Relaxed point defects in Ni2Ga3 (P3m1)

Each is one defect in a periodic cell, named by the atoms that it adds and removes. Nearby atoms may have rearranged, and its site needn't be the most stable one. Unless it was free, the lattice is the bulk crystal's, which may come from another functional.

One Ni vacancy (Ga36Ni23), relaxed in r2SCAN:
59
Lattice="7.9938 0 -4.8864 -3.9969 6.9228 -4.8864 3.9969 6.9228 4.8864" pbc="T T T"
Ga 3.997 6.923 -9.65
Ga 1.997 5.763 -6.635
Ga 6.001 5.771 -6.635
Ga 3.993 9.234 -6.635
Ni 3.998 4.587 -5.619
Ni 1.973 8.09 -5.619
Ni 6.019 8.092 -5.619
Ga 3.997 6.923 -5.002
Ga 2.048 3.431 -4.879
Ga 5.938 3.424 -4.88
Ga -0.003 6.991 -4.88
Ga 7.996 6.981 -4.879
Ga 1.947 10.357 -4.879
Ga 6.056 10.353 -4.88
Ni 7.989 2.341 -4.171
Ni -1.967 5.756 -4.171
Ni 2.013 5.782 -4.183
Ni 5.976 5.775 -4.183
Ni 4.001 9.211 -4.183
Ni 5.969 12.671 -4.171
Ga 3.992 4.498 -3.19
Ga 1.899 8.14 -3.19
Ga 6.1 8.131 -3.19
Ga 5.98 1.157 -3.148
Ga 0.004 4.62 -3.138
Ga 7.987 4.616 -3.138
Ga -1.988 8.089 -3.148
Ga 3.999 11.532 -3.138
Ga 7.999 11.523 -3.148
Ni 3.997 6.923 -2.465
Ga 3.98 2.307 -1.684
Ga 0 2.383 -1.726
Ga 1.935 5.736 -1.737
Ga 6.055 5.73 -1.737
Ga 9.927 5.731 -1.726
Ga 0.008 9.245 -1.684
Ga 8.002 9.216 -1.684
Ga 4 9.302 -1.737
Ga 2.064 12.654 -1.726
Ni 1.97 1.14 -0.712
Ni -0.004 4.62 -0.699
Ni 3.996 4.629 -0.742
Ni 7.992 4.609 -0.699
Ni 2.011 8.071 -0.742
Ni 5.984 8.069 -0.742
Ni 10.018 8.059 -0.712
Ni 4.003 11.539 -0.699
Ni 0.002 11.57 -0.712
Ga 2.061 3.423 0.012
Ga 3.997 6.923 0.019
Ga 7.995 6.996 0.012
Ga 1.934 10.349 0.012
Ni 1.994 5.765 0.723
Ni 6.001 5.767 0.723
Ni 3.996 9.236 0.723
Ga 3.996 4.507 1.712
Ga 1.905 8.131 1.712
Ga 6.089 8.13 1.712
Ni 3.997 6.923 2.496
